Relaxed surfaces of Ni2GaAs (Pmn21)

Miller indices refer to the conventional cell with roughly a = 3.4 Å, b = 5.3 Å, c = 5.8 Å. A slab's termination, or an adsorbate's site, needn't be the most stable one. Unless it was free, the lattice is the bulk crystal's, which may come from another functional.

A (101) slab (8 As, 8 Ga and 16 Ni atoms), relaxed in r2SCAN with the first 12 atoms held:
32
Lattice="5.365 0 0 0 6.7451 0 0 0 24.837" pbc="T T F"
Ni 1.368 0.808 10.748
Ni 3.997 4.18 10.748
Ni 3.928 1.394 11.095
Ni 1.437 4.766 11.095
Ga 0.273 2.805 11.931
Ga 5.092 6.178 11.931
As 2.31 1.078 12.906
As 3.055 4.45 12.906
Ni 3.997 2.428 13.706
Ni 1.368 5.8 13.706
Ni 1.437 3.014 14.053
Ni 3.928 6.387 14.053
As 3.127 1.018 7.007
As 2.238 4.391 7.007
Ni 1.436 2.349 7.938
Ni 3.93 5.721 7.938
Ni 3.868 3.028 8.162
Ni 1.497 6.4 8.162
Ga 5.051 1.023 8.864
Ga 0.315 4.395 8.864
As 2.345 2.802 9.978
As 3.02 6.174 9.978
Ga 0.259 1.05 14.793
Ga 5.106 4.423 14.793
As 3.01 2.812 15.956
As 2.355 6.184 15.956
Ni 4.046 0.818 16.66
Ni 1.319 4.19 16.66
Ni 1.384 1.433 16.843
Ni 3.981 4.806 16.843
Ga 5.052 2.81 17.599
Ga 0.313 6.182 17.599

A (011) slab (6 As, 6 Ga and 12 Ni atoms), relaxed in r2SCAN with the first 10 atoms held:
24
Lattice="3.438 0 0 0 7.9032 0 0 0 24.9741" pbc="T T F"
Ga 1.719 7.093 10.105
As 0 1.299 10.929
Ni 1.719 2.875 11.675
Ga 0 4.592 11.675
Ni 0 6.957 11.817
Ni 0 1.292 13.233
Ni 1.719 5.28 13.273
As 1.719 7.578 13.446
Ga 1.719 2.832 14.045
As 0 4.941 14.869
As 0 5.553 7.036
Ga 0 0.828 7.779
Ni 1.719 7.001 7.771
Ni 0 3.327 8.056
Ni 1.719 1.628 9.276
Ni 0 5.567 9.375
As 1.719 3.937 9.482
Ga 0 0.359 15.643
Ni 1.719 6.514 15.57
Ni 0 2.746 15.793
Ni 1.719 1.082 17.069
Ni 0 4.954 17.134
As 1.719 3.332 17.472
Ga 1.719 6.743 17.918

A (012) slab (20 As, 20 Ga and 40 Ni atoms), relaxed in r2SCAN with the first 24 atoms held:
80
Lattice="6.8761 0 0 0 12.1988 0 0 0 26.1087" pbc="T T F"
As 1.719 6.253 10.884
As 5.157 6.253 10.884
Ni 1.719 4.022 11.462
Ni 5.157 4.022 11.462
Ni 0 9.859 12.094
Ni 3.438 9.859 12.094
Ni 0 0.235 12.713
Ni 3.438 0.235 12.713
Ga 0 7.574 12.724
Ga 3.438 7.574 12.724
Ga 1.719 1.954 12.983
Ga 5.157 1.954 12.983
As 0 4.217 13.082
As 3.438 4.217 13.082
Ni 1.719 5.95 13.279
Ni 5.157 5.95 13.279
As 1.719 10.972 13.437
As 5.157 10.972 13.437
Ni 1.719 8.742 14.014
Ni 5.157 8.742 14.014
Ni 0 2.379 14.647
Ni 3.438 2.379 14.647
Ni 0 4.955 15.265
Ni 3.438 4.955 15.265
As 5.196 1.229 7.014
Ni 0.222 0.187 7.386
Ni 3.266 0.306 7.465
Ga 3.409 10.228 7.683
As 6.865 7.271 7.826
Ga 0.025 10.009 7.812
Ni 3.764 2.811 7.949
Ni 6.575 2.853 7.898
As 3.469 6.891 7.872
Ga 1.731 4.226 8.041
Ga 5.157 4.683 8.182
As 1.69 1.609 8.328
Ni 1.906 8.546 8.302
Ni 4.98 8.591 8.277
Ni 5.196 11.503 8.796
Ni 1.699 11.402 8.999
Ni 0.137 5.138 9.507
Ni 3.301 5.098 9.546
Ni 6.869 7.675 10.143
Ni 3.451 7.639 10.156
Ga 3.45 2.799 10.315
Ga 6.851 2.826 10.281
Ga 5.151 9.418 10.447
Ga 1.729 9.385 10.474
As 3.501 11.69 10.475
As 6.82 11.699 10.502
Ni 1.706 1.196 10.715
Ni 5.158 1.213 10.756
Ga 0.016 0.108 15.314
Ga 3.416 0.1 15.29
Ga 5.177 6.732 15.435
Ga 1.744 6.759 15.502
As 3.452 8.99 15.648
As 0.01 8.949 15.656
Ni 1.72 10.663 15.808
Ni 5.164 10.692 15.774
As 5.167 3.362 16.008
As 1.714 3.515 16.054
Ni 1.747 1.262 16.573
Ni 5.115 1.106 16.663
Ni 4.888 5.239 17.277
Ni 6.735 7.089 17.269
Ni 3.75 7.294 17.27
Ni 1.991 5.493 17.461
Ni 0.347 9.529 17.818
Ni 3.302 9.655 17.823
Ga 5.282 11.161 18.055
Ga 1.836 11.492 18.068
Ni 1.387 3.035 18.344
Ni 5.464 2.963 18.329
As 0.008 1.165 18.411
As 3.372 1.508 18.441
Ga 6.833 4.915 18.418
As 1.824 7.744 18.47
Ga 3.436 4.169 18.717
As 5.257 8.45 18.662

A (001) slab (6 As, 6 Ga and 12 Ni atoms), relaxed in r2SCAN with the first 10 atoms held:
24
Lattice="3.438 0 0 0 5.365 0 0 0 30.4" pbc="T T F"
As 0 2.31 11.804
Ga 1.719 0.273 12.793
Ni 0 3.997 13.373
Ni 0 1.437 14.054
As 1.719 3.055 14.705
Ga 0 5.092 15.695
Ni 1.719 1.368 16.274
Ni 1.719 3.928 16.956
As 0 2.31 17.607
Ga 1.719 0.273 18.596
Ga 1.719 0.33 7.303
Ni 0 4.157 7.765
Ni 0 1.475 8.346
As 1.719 3.029 8.804
Ga 0 5.136 10.009
Ni 1.719 1.402 10.475
Ni 1.719 3.924 11.147
Ni 0 4.006 19.164
Ni 0 1.427 19.853
As 1.719 3.045 20.467
Ga 0 5.138 21.598
Ni 1.719 1.409 22.06
Ni 1.719 3.835 22.627
As 0 2.38 23.398

A (111) slab (8 As, 8 Ga and 16 Ni atoms), relaxed in r2SCAN with the first 14 atoms held:
32
Lattice="6.3721 0 0 1.855 6.4851 0 0 0 24.0706" pbc="T T F"
As 4.607 1.626 10.385
Ni 2.887 0.014 10.631
As 6.162 4.689 10.745
Ga 2.433 5.73 10.875
Ni 3.872 3.85 10.968
Ga 1.964 2.356 11.138
Ni 6.027 2.624 11.9
Ni 5.042 0.008 12.171
As 2.752 0.334 12.975
Ni 2.887 5.207 13.221
As 4.307 3.397 13.335
Ga 6.95 4.438 13.465
Ni 2.017 2.558 13.559
Ga 6.481 1.064 13.728
Ni 2.149 2.323 7.563
As 6.29 2.856 7.674
As 7.983 5.954 8.073
Ga 2.305 0.133 8.203
Ni 4.56 1.227 8.166
Ga 3.798 3.689 8.445
Ni 5.8 5.02 8.464
Ni 1.484 3.9 9.337
Ni 0.505 1.306 9.506
Ni 4.111 1.365 14.551
Ni 5.086 5.191 14.74
As 2.769 5.584 15.633
Ni 7.367 4.018 15.763
Ni 6.763 1.433 15.988
Ga 5.154 3.135 15.991
As 2.533 2.435 16.19
Ga 6.746 6.302 16.249
Ni 2.625 0.259 16.499
